Relaxed surfaces of HgCdTe2K4 (R-3m)

Miller indices refer to the conventional cell with roughly a = 5.8 Å, c = 28.5 Å. A slab's termination, or an adsorbate's site, needn't be the most stable one. Unless it was free, the lattice is the bulk crystal's, which may come from another functional.

A (0001) slab (4 Cd, 4 Hg, 16 K and 8 Te atoms), relaxed in r2SCAN+rVV10:
32
Lattice="5.8178 0 0 0 10.0767 0 0 0 34.5614" pbc="T T F"
Cd 0 10.038 7.763
K 2.909 1.745 8.957
K 0 6.654 8.993
Te 2.909 8.427 10.086
Te 0 3.334 10.174
K 2.909 5.061 11.332
K 0 10.063 11.391
Hg 2.909 1.711 12.5
Hg 0 6.698 12.554
K 0 3.347 13.723
K 2.909 8.414 13.66
Te 2.909 5.062 14.874
Te 0 10.056 14.935
K 2.909 1.703 16.052
K 0 6.697 16.096
Cd 2.909 8.428 17.226
Cd 0 3.328 17.336
K 2.909 5.059 18.465
K 0 10.053 18.51
Te 2.909 1.701 19.626
Te 0 6.694 19.687
K 2.909 8.409 20.838
K 0 3.342 20.901
Hg 2.909 5.059 22.008
Hg 0 10.045 22.062
K 2.909 1.693 23.171
K 0 6.695 23.229
Te 2.909 8.422 24.388
Te 0 3.329 24.476
K 2.909 5.102 25.568
K 0 10.012 25.605
Cd 2.909 1.718 26.799

A (0001) slab (2 Cd, 2 Hg, 8 K and 4 Te atoms), relaxed in r2SCAN+rVV10 with the first 8 atoms held:
16
Lattice="5.8178 0 0 -2.9089 5.0384 0 0 0 33.3539" pbc="T T F"
Hg 2.909 1.679 12.53
K 0 3.359 13.699
Te 0 0 14.906
K 2.909 1.679 16.073
Cd 0 3.359 17.281
K 0 0 18.488
Te 2.909 1.679 19.655
K 0 3.359 20.862
Cd 0 0 7.68
K 2.909 1.679 8.985
Te 0 3.359 10.136
K 0 0 11.363
Hg 0 0 22.019
K 2.909 1.679 23.213
Te 0 3.359 24.419
K 0 0 25.513

A (01-12) slab (6 Cd, 6 Hg, 24 K and 12 Te atoms), relaxed in r2SCAN+rVV10 with the first 20 atoms held:
48
Lattice="10.077 0 0 0 11.6356 0 0 0 29.8107" pbc="T T F"
Hg 6.718 0 12.53
Cd 1.68 2.909 12.53
Hg 6.718 5.818 12.53
Cd 1.68 8.727 12.53
K 10.058 0 13.711
K 5.057 2.909 13.724
K 10.058 5.818 13.711
K 5.057 8.727 13.724
Te 3.359 0 14.905
Te 8.398 2.909 14.906
Te 3.359 5.818 14.905
Te 8.398 8.727 14.906
K 6.7 0 16.087
K 1.699 2.909 16.1
K 6.7 5.818 16.087
K 1.699 8.727 16.1
Cd 0 0 17.28
Hg 5.039 2.909 17.28
Cd 0 5.818 17.28
Hg 5.039 8.727 17.28
Cd 3.362 11.616 7.774
Hg 8.385 2.934 7.894
K 1.695 2.967 8.935
K 6.683 5.851 8.98
K 1.633 8.673 8.955
K 6.782 11.598 8.961
Te 0.046 0.017 10.123
Te 5.061 2.884 10.115
Te 10.041 5.801 10.142
Te 5.007 8.751 10.132
K 3.372 5.812 11.329
K 8.377 8.734 11.332
K 3.383 0.008 11.374
K 8.383 2.899 11.378
K 8.374 8.735 18.436
K 3.374 11.626 18.432
K 8.386 2.903 18.481
K 3.38 5.825 18.478
Te 1.716 2.892 19.669
Te 6.75 5.843 19.68
Te 1.634 8.743 19.688
Te 6.696 11.612 19.694
K 5.074 2.942 20.831
K 4.974 8.69 20.849
K 10.061 0.058 20.875
K 0.048 5.763 20.855
Hg 3.371 0.025 21.916
Cd 8.394 8.705 22.036

A (01-15) slab (6 Cd, 6 Hg, 24 K and 12 Te atoms), relaxed in r2SCAN+rVV10:
48
Lattice="11.6356 0 0 2.9089 12.6798 0 0 0 26.8854" pbc="T T F"
Hg 14.491 12.461 7.951
K 5.917 10.714 8.238
K 11.494 10.661 8.318
K 5.41 6.662 8.926
Te 2.913 8.998 8.902
Te 8.658 8.529 8.952
Cd 2.878 3.526 9.069
K 11.942 6.743 9.076
Cd 8.67 5.351 9.251
K 6.166 2.536 10.029
K 11.218 2.576 9.999
Te 2.963 0.748 10.513
Te 8.699 0.405 10.83
K 8.673 11.221 11.291
K 3.002 11.357 11.315
Hg 5.828 9.192 11.391
Hg 11.691 9.385 11.557
K 2.883 7.371 12.085
Te 5.844 5.354 12.199
K 8.779 7.367 12.214
Te 11.622 5.292 12.27
K 2.925 3.438 12.77
K 8.709 3.385 12.924
Cd 5.818 1.335 13.443
Cd 11.636 1.335 13.443
K 5.835 11.964 13.962
K 11.62 11.911 14.115
Te 2.922 10.058 14.615
K 5.765 7.982 14.672
Te 8.701 9.996 14.686
K 11.662 7.979 14.801
Hg 2.853 5.965 15.328
Hg 8.716 6.157 15.495
K 11.543 3.993 15.57
K 5.871 4.129 15.594
Te 2.937 2.265 16.055
Te 8.672 1.921 16.372
K 0.417 0.094 16.887
K 5.47 0.134 16.856
Cd 5.875 9.999 17.635
K 2.603 8.606 17.809
Cd 11.667 11.823 17.817
Te 5.887 6.821 17.933
Te 11.631 6.352 17.983
K 9.134 8.688 17.96
K 8.627 4.635 18.648
K 3.05 4.689 18.568
Hg 11.689 2.889 18.935

A (02-21) slab (10 Cd, 10 Hg, 40 K and 20 Te atoms), relaxed in r2SCAN+rVV10:
80
Lattice="11.6356 0 0 -2.9089 19.0755 0 0 0 28.107" pbc="T T F"
Cd -0.066 14.267 7.772
K 5.99 17.72 8.133
K 0.184 17.84 8.114
K 2.494 5.721 8.649
Te 8.97 2.123 8.677
Te 3.089 2.225 8.688
K 8.334 5.614 8.678
Cd -0.423 4.09 8.955
Cd 5.323 4.157 9.103
Hg 8.496 9.284 9.193
Hg 2.637 9.372 9.185
K 2.985 12.887 9.248
K 8.694 12.794 9.258
Te 8.911 16.29 9.622
Te 3.033 16.371 9.66
K 0.202 0.761 10.033
K 6.004 0.822 10.004
K -0.18 7.964 10.624
K 5.628 7.973 10.622
Te 0.014 11.512 10.86
Te 5.825 11.505 10.909
K 5.957 15.136 11.21
K 0.162 15.134 11.266
Hg 0.176 18.746 11.584
Hg 5.968 18.739 11.551
K 8.697 3.208 11.922
K 2.844 3.218 11.956
Te 2.757 6.769 12.081
Te 8.589 6.764 12.08
K 2.905 10.27 12.571
K 8.734 10.26 12.574
Cd 3.121 13.801 12.719
Cd 8.905 13.789 12.668
K 8.794 17.33 13.099
K 2.985 17.351 13.12
Te -0.036 1.791 13.432
Te 5.79 1.819 13.434
K 5.691 5.341 13.633
K -0.12 5.33 13.67
Hg 0 8.872 14.054
Hg 5.818 8.872 14.054
K 0.12 12.415 14.437
K 5.944 12.404 14.474
Te 5.845 15.925 14.673
Te 0.036 15.954 14.675
K 2.842 0.415 15.008
K 8.65 0.394 14.987
Cd 8.514 3.944 15.388
Cd 2.731 3.956 15.439
K 2.902 7.485 15.533
K 8.731 7.475 15.536
Te 3.047 10.98 16.027
Te 8.879 10.976 16.026
K 2.939 14.537 16.185
K 8.791 14.527 16.151
Hg 8.551 18.075 16.523
Hg 2.758 18.081 16.556
K -0.162 2.61 16.841
K 5.679 2.608 16.897
Te -0.014 6.233 17.247
Te 5.811 6.24 17.198
K 0.18 9.781 17.483
K 6.008 9.772 17.485
K 5.632 16.923 18.103
K -0.202 16.984 18.074
Te 8.603 1.374 18.447
Te 2.725 1.455 18.485
K 2.941 4.951 18.849
K 8.65 4.858 18.859
Hg 8.999 8.372 18.922
Hg 3.139 8.461 18.914
Cd 6.313 13.588 19.004
Cd 0.423 13.654 19.152
K 3.302 12.131 19.429
Te 8.547 15.52 19.419
Te 2.666 15.622 19.43
K 9.142 12.023 19.458
K 5.645 0.024 19.974
K 8.543 18.98 19.993
Cd 0.066 3.477 20.335

A (01-18) slab (4 Cd, 4 Hg, 16 K and 8 Te atoms), relaxed in r2SCAN+rVV10:
32
Lattice="5.8178 0 0 0 16.4554 0 0 0 24.3195" pbc="T T F"
K 0 1.954 7.593
K 0 6.315 7.644
K 0 14.467 7.632
K 0 10.171 7.686
Cd 2.909 4.148 7.851
Hg 2.909 12.326 7.92
Te 2.909 8.224 8.107
Te 2.909 16.449 8.107
Te 0 4.124 10.389
Te 0 12.334 10.415
Cd 0 0 10.484
Hg 0 8.228 10.573
K 2.909 2.066 10.87
K 2.909 6.185 10.879
K 2.909 10.291 10.868
K 2.909 14.37 10.867
K 0 6.157 13.44
K 0 10.276 13.45
K 0 2.051 13.451
K 0 14.428 13.452
Hg 2.909 4.114 13.747
Cd 2.909 12.342 13.835
Te 2.909 0.008 13.905
Te 2.909 8.218 13.931
Te 0 4.118 16.213
Te 0 12.349 16.213
Hg 0 0.016 16.4
Cd 0 8.194 16.468
K 2.909 2.171 16.633
K 2.909 6.027 16.676
K 2.909 10.388 16.727
K 2.909 14.331 16.688

A (11-20) slab (4 Cd, 4 Hg, 16 K and 8 Te atoms), relaxed in r2SCAN+rVV10:
32
Lattice="10.0767 0 0 3.3589 9.5007 0 0 0 24.2867" pbc="T T F"
K 10.15 3.573 7.574
K 3.285 5.927 7.574
K 6.624 1.083 7.676
K 6.812 8.418 7.676
Cd 6.718 4.75 7.841
Hg 0 0 7.915
Te 3.361 2.431 8.058
Te 10.075 7.07 8.058
Te 8.398 2.358 10.401
Cd 1.679 4.75 10.432
Te 5.038 7.143 10.401
Hg 5.038 0 10.589
K 1.687 1.193 10.83
K 11.748 8.308 10.83
K 5.05 3.571 10.866
K 8.386 5.93 10.866
K 10.088 3.571 13.42
K 3.348 5.93 13.42
K 6.726 1.193 13.457
K 6.71 8.308 13.457
Hg 0 0 13.698
Te 3.36 2.358 13.885
Cd 6.718 4.75 13.855
Te 10.076 7.143 13.885
Te 8.399 2.431 16.229
Te 5.036 7.07 16.229
Hg 5.038 0 16.371
Cd 1.679 4.75 16.445
K 1.586 1.083 16.611
K 11.85 8.418 16.611
K 5.112 3.573 16.713
K 8.324 5.927 16.713
